Relaxed structures: YNi3Si3

In YNi3Si3, one Ni atom in 12 (5-fold site) was replaced by Cu or Au. All runs used one cell of 28 atoms, in which the atoms and the lattice relaxed.

YNi3Si3 (I4/mmm), relaxed in r2SCAN:
{"group": "I4/mmm", "cell": {"a": 3.944, "c": 24.417}, "sites": [["Ni", "4e", 0, 0, 0.2984], ["Ni", "8g", 0, 0.5, 0.0529], ["Si", "2a", 0, 0, 0], ["Si", "2b", 0, 0, 0.5], ["Si", "4d", 0, 0.5, 0.25], ["Si", "4e", 0, 0, 0.3918], ["Y", "4e", 0, 0, 0.153]]}

YNi3Si3 (I4/mmm), relaxed in PBEsol:
{"group": "I4/mmm", "cell": {"a": 3.933, "c": 24.292}, "sites": [["Ni", "4e", 0, 0, 0.2982], ["Ni", "8g", 0, 0.5, 0.0534], ["Si", "2a", 0, 0, 0], ["Si", "2b", 0, 0, 0.5], ["Si", "4d", 0, 0.5, 0.25], ["Si", "4e", 0, 0, 0.3911], ["Y", "4e", 0, 0, 0.1533]]}

YNi3Si3 (I4/mmm), relaxed in r2SCAN+rVV10:
{"group": "I4/mmm", "cell": {"a": 3.935, "c": 24.36}, "sites": [["Ni", "4e", 0, 0, 0.2985], ["Ni", "8g", 0, 0.5, 0.053], ["Si", "2a", 0, 0, 0], ["Si", "2b", 0, 0, 0.5], ["Si", "4d", 0, 0.5, 0.25], ["Si", "4e", 0, 0, 0.3917], ["Y", "4e", 0, 0, 0.153]]}

YNi3Si3 (I4/mmm), relaxed in HSE03:
{"group": "I4/mmm", "cell": {"a": 3.958, "c": 24.227}, "sites": [["Ni", "4e", 0, 0, 0.2975], ["Ni", "8g", 0, 0.5, 0.0529], ["Si", "2a", 0, 0, 0], ["Si", "2b", 0, 0, 0.5], ["Si", "4d", 0, 0.5, 0.25], ["Si", "4e", 0, 0, 0.3916], ["Y", "4e", 0, 0, 0.1532]]}

YNi3Si3 (I4/mmm), relaxed in HSE06:
{"group": "I4/mmm", "cell": {"a": 3.956, "c": 24.203}, "sites": [["Ni", "4e", 0, 0, 0.2975], ["Ni", "8g", 0, 0.5, 0.0528], ["Si", "2a", 0, 0, 0], ["Si", "2b", 0, 0, 0.5], ["Si", "4d", 0, 0.5, 0.25], ["Si", "4e", 0, 0, 0.3916], ["Y", "4e", 0, 0, 0.1532]]}

Cu substituting for Ni (5-fold site) in YNi3Si3 (I4/mmm), 1 in 12, relaxed in r2SCAN:
28
Lattice="-3.9377 3.9377 0 -3.9374 -3.9374 0 1.9687 1.9687 12.3242" pbc="T T T"
Si -1.969 -1.969 0.008
Si -3.938 0 0.008
Si 0 0 0.004
Si -1.969 1.969 0.008
Ni -3.937 -1.971 1.304
Ni -5.908 0.001 1.304
Ni -1.967 -0.001 1.304
Ni -3.938 1.971 1.304
Si -1.969 -1.969 2.654
Si -1.969 1.969 2.652
Y -3.938 0 3.724
Y 0 0 3.739
Ni -1.969 -1.969 4.951
Ni -1.969 1.969 4.95
Si -3.938 -1.93 6.131
Si -5.867 0 6.131
Si -2.008 0 6.131
Si -3.937 1.93 6.131
Ni -3.938 0 7.382
Cu 0 0 7.419
Y -1.969 -1.969 8.561
Y -1.969 1.969 8.561
Si -3.938 0 9.677
Si 0 0 9.733
Ni -1.977 0.001 11.029
Ni -3.936 1.961 11.029
Ni -0.001 1.977 11.029
Ni -1.961 3.936 11.029

Cu substituting for Ni (5-fold site) in YNi3Si3 (I4/mmm), 1 in 12, relaxed in PBEsol:
28
Lattice="-3.9258 3.9258 0 -3.9256 -3.9256 0 1.9628 1.9628 12.258" pbc="T T T"
Si -1.963 -1.963 0.008
Si -3.926 0 0.008
Si 0 0 0.004
Si -1.963 1.963 0.008
Ni -3.925 -1.964 1.31
Ni -5.89 0.001 1.31
Ni -1.961 -0.001 1.31
Ni -3.926 1.965 1.31
Si -1.963 -1.963 2.659
Si -1.963 1.963 2.657
Y -3.926 0 3.716
Y 0 0 3.726
Ni -1.963 -1.963 4.93
Ni -1.963 1.963 4.929
Si -3.926 -1.93 6.1
Si -5.856 0 6.1
Si -1.996 0 6.1
Si -3.926 1.93 6.1
Ni -3.926 0 7.332
Cu 0 0 7.376
Y -1.963 -1.963 8.506
Y -1.963 1.963 8.506
Si -3.926 0 9.603
Si 0 0 9.662
Ni -1.972 0.001 10.957
Ni -3.925 1.954 10.957
Ni -0.001 1.972 10.957
Ni -1.954 3.925 10.957

Cu substituting for Ni (5-fold site) in YNi3Si3 (I4/mmm), 1 in 12, relaxed in r2SCAN+rVV10:
28
Lattice="-3.9279 3.9279 0 -3.9277 -3.9277 0 1.9639 1.9639 12.2951" pbc="T T T"
Si -1.964 -1.964 0.008
Si -3.928 0 0.008
Si 0 0 0.004
Si -1.964 1.964 0.008
Ni -3.927 -1.966 1.303
Ni -5.894 0.001 1.303
Ni -1.962 -0.001 1.303
Ni -3.928 1.966 1.303
Si -1.964 1.964 2.649
Si -1.964 -1.964 2.65
Y -3.928 0 3.716
Y 0 0 3.73
Ni -1.964 -1.964 4.938
Ni -1.964 1.964 4.937
Si -3.928 -1.927 6.117
Si -5.855 0 6.117
Si -2.001 0 6.117
Si -3.928 1.927 6.117
Ni -3.928 0 7.364
Cu 0 0 7.403
Y -1.964 -1.964 8.541
Y -1.964 1.964 8.541
Si -3.928 0 9.651
Si 0 0 9.707
Ni -1.972 0.001 11.001
Ni -3.927 1.956 11.001
Ni -0.001 1.972 11.001
Ni -1.956 3.927 11.001

Cu substituting for Ni (5-fold site) in YNi3Si3 (I4/mmm), 1 in 12, relaxed in HSE03:
28
Lattice="-3.9451 3.9451 0 -3.945 -3.945 0 1.9725 1.9725 12.2892" pbc="T T T"
Si -1.972 -1.972 0.011
Si -3.945 0 0.011
Si 0 0 0.005
Si -1.973 1.973 0.009
Ni -3.944 -1.975 1.299
Ni -5.92 0.001 1.299
Ni -1.97 -0.001 1.299
Ni -3.946 1.975 1.299
Si -1.972 -1.972 2.642
Si -1.973 1.973 2.64
Y -3.945 0 3.714
Y 0 0 3.729
Ni -1.972 -1.972 4.945
Ni -1.973 1.973 4.943
Si -3.945 -1.931 6.107
Si -5.876 0 6.107
Si -2.014 0 6.107
Si -3.945 1.931 6.107
Ni -3.945 0 7.349
Cu 0 0 7.401
Y -1.972 -1.972 8.533
Y -1.973 1.973 8.533
Si -3.945 0 9.653
Si 0 0 9.72
Ni -1.982 0.002 11.002
Ni -3.943 1.963 11.002
Ni -0.002 1.982 11.002
Ni -1.963 3.943 11.002

Cu substituting for Ni (5-fold site) in YNi3Si3 (I4/mmm), 1 in 12, relaxed in HSE06:
28
Lattice="-3.9419 3.9419 0 -3.9417 -3.9417 0 1.9709 1.9709 12.2827" pbc="T T T"
Si -1.971 -1.971 0.011
Si -3.942 0 0.011
Si 0 0 0.005
Si -1.971 1.971 0.009
Ni -3.941 -1.973 1.297
Ni -5.915 0.001 1.297
Ni -1.969 -0.001 1.297
Ni -3.943 1.973 1.297
Si -1.971 -1.971 2.639
Si -1.971 1.971 2.637
Y -3.942 0 3.713
Y 0 0 3.728
Ni -1.971 -1.971 4.942
Ni -1.971 1.971 4.94
Si -3.942 -1.93 6.104
Si -5.872 0 6.104
Si -2.012 0 6.104
Si -3.941 1.93 6.104
Ni -3.942 0 7.346
Cu 0 0 7.399
Y -1.971 -1.971 8.528
Y -1.971 1.971 8.527
Si -3.942 0 9.65
Si 0 0 9.716
Ni -1.98 0.002 10.998
Ni -3.94 1.961 10.998
Ni -0.002 1.98 10.998
Ni -1.961 3.94 10.998

Au substituting for Ni (5-fold site) in YNi3Si3 (I4/mmm), 1 in 12, relaxed in r2SCAN:
28
Lattice="-3.956 3.956 0 -3.9551 -3.9551 0 1.9775 1.9775 12.4545" pbc="T T T"
Si -1.978 -1.978 0.038
Si -3.956 0 0.032
Si 0 0 0.009
Si -1.978 1.978 0.024
Ni -3.956 -1.985 1.314
Ni -5.941 0 1.314
Ni -1.97 0.001 1.314
Ni -3.955 1.986 1.314
Si -1.978 -1.978 2.664
Si -1.978 1.978 2.661
Y -3.956 0 3.67
Y 0 0 3.778
Ni -1.978 -1.978 4.966
Ni -1.978 1.978 4.963
Si -3.957 -1.841 6.132
Si -5.797 -0.001 6.132
Si -2.114 0.002 6.132
Si -3.954 1.842 6.132
Ni -3.956 0 7.501
Au 0 0 7.483
Y -1.978 -1.978 8.722
Y -1.978 1.978 8.72
Si -3.956 0 9.802
Si 0 0 9.931
Ni -1.99 0.006 11.176
Ni -3.95 1.966 11.176
Ni -0.006 1.99 11.176
Ni -1.966 3.95 11.176

Au substituting for Ni (5-fold site) in YNi3Si3 (I4/mmm), 1 in 12, relaxed in PBEsol:
28
Lattice="-3.9432 3.9432 0 -3.942 -3.942 0 1.971 1.971 12.3937" pbc="T T T"
Si -1.971 -1.971 0.038
Si -3.943 0.001 0.036
Si 0 0 0.005
Si -1.972 1.972 0.024
Ni -3.943 -1.981 1.32
Ni -5.924 0 1.32
Ni -1.961 0.001 1.32
Ni -3.942 1.982 1.32
Si -1.971 -1.971 2.669
Si -1.972 1.972 2.665
Y -3.943 0.001 3.664
Y 0 0 3.767
Ni -1.971 -1.971 4.944
Ni -1.972 1.972 4.942
Si -3.943 -1.842 6.101
Si -5.785 0 6.101
Si -2.1 0.001 6.101
Si -3.942 1.843 6.101
Au 0 0 7.442
Ni -3.943 0.001 7.46
Y -1.971 -1.971 8.671
Y -1.972 1.972 8.669
Si -3.943 0.001 9.737
Si 0 0 9.866
Ni -1.984 0.007 11.11
Ni -3.936 1.959 11.11
Ni -0.007 1.984 11.11
Ni -1.959 3.936 11.11

Au substituting for Ni (5-fold site) in YNi3Si3 (I4/mmm), 1 in 12, relaxed in r2SCAN+rVV10:
28
Lattice="-3.9461 3.9461 0 -3.9452 -3.9452 0 1.9726 1.9726 12.424" pbc="T T T"
Si -1.973 -1.973 0.038
Si -3.946 0 0.031
Si 0 0 0.01
Si -1.973 1.973 0.024
Ni -3.946 -1.98 1.313
Ni -5.926 0 1.313
Ni -1.965 0.001 1.313
Ni -3.945 1.981 1.313
Si -1.973 -1.973 2.659
Si -1.973 1.973 2.657
Y -3.946 0 3.663
Y 0 0 3.769
Ni -1.973 1.973 4.95
Ni -1.973 -1.973 4.953
Si -3.947 -1.838 6.117
Si -5.784 -0.001 6.117
Si -2.107 0.001 6.117
Si -3.945 1.839 6.117
Ni -3.946 0 7.484
Au 0 0 7.466
Y -1.973 -1.973 8.699
Y -1.973 1.973 8.697
Si -3.946 0 9.776
Si 0 0 9.905
Ni -1.985 0.005 11.146
Ni -3.941 1.961 11.146
Ni -0.005 1.985 11.146
Ni -1.961 3.941 11.146

Au substituting for Ni (5-fold site) in YNi3Si3 (I4/mmm), 1 in 12, relaxed in HSE03:
28
Lattice="-3.9605 3.9605 0 -3.9604 -3.9604 0 1.9802 1.9802 12.4203" pbc="T T T"
Si -1.98 -1.98 0.043
Si -3.96 0 0.03
Si 0 0 0.01
Si -1.98 1.98 0.021
Ni -3.962 -1.987 1.308
Ni -5.948 -0.001 1.308
Ni -1.973 0.001 1.308
Ni -3.959 1.987 1.308
Si -1.98 1.98 2.649
Si -1.98 -1.98 2.652
Y -3.96 0 3.667
Y 0 0 3.771
Ni -1.98 -1.98 4.961
Ni -1.98 1.98 4.958
Si -3.962 -1.841 6.115
Si -5.801 -0.001 6.115
Si -2.119 0.002 6.115
Si -3.959 1.841 6.115
Ni -3.96 0 7.48
Au 0 0 7.452
Y -1.98 -1.98 8.692
Y -1.98 1.98 8.689
Si -3.96 0 9.781
Si 0 0 9.905
Ni -1.99 0.005 11.147
Ni -3.956 1.971 11.147
Ni -0.005 1.99 11.147
Ni -1.971 3.956 11.147

Au substituting for Ni (5-fold site) in YNi3Si3 (I4/mmm), 1 in 12, relaxed in HSE06:
28
Lattice="-3.9569 3.9569 0 -3.9566 -3.9566 0 1.9783 1.9783 12.4165" pbc="T T T"
Si -1.978 -1.978 0.043
Si -3.957 0 0.03
Si 0 0 0.01
Si -1.978 1.978 0.021
Ni -3.958 -1.985 1.306
Ni -5.942 -0.001 1.306
Ni -1.972 0.001 1.306
Ni -3.956 1.985 1.306
Si -1.978 -1.978 2.65
Si -1.978 1.978 2.647
Y -3.957 0 3.667
Y 0 0 3.771
Ni -1.978 -1.978 4.959
Ni -1.978 1.978 4.954
Si -3.959 -1.84 6.114
Si -5.797 -0.002 6.114
Si -2.117 0.002 6.114
Si -3.955 1.84 6.114
Ni -3.957 0 7.479
Au 0 0 7.452
Y -1.978 -1.978 8.688
Y -1.978 1.978 8.685
Si -3.957 0 9.779
Si 0 0 9.903
Ni -1.987 0.005 11.145
Ni -3.952 1.969 11.145
Ni -0.005 1.987 11.145
Ni -1.969 3.952 11.145
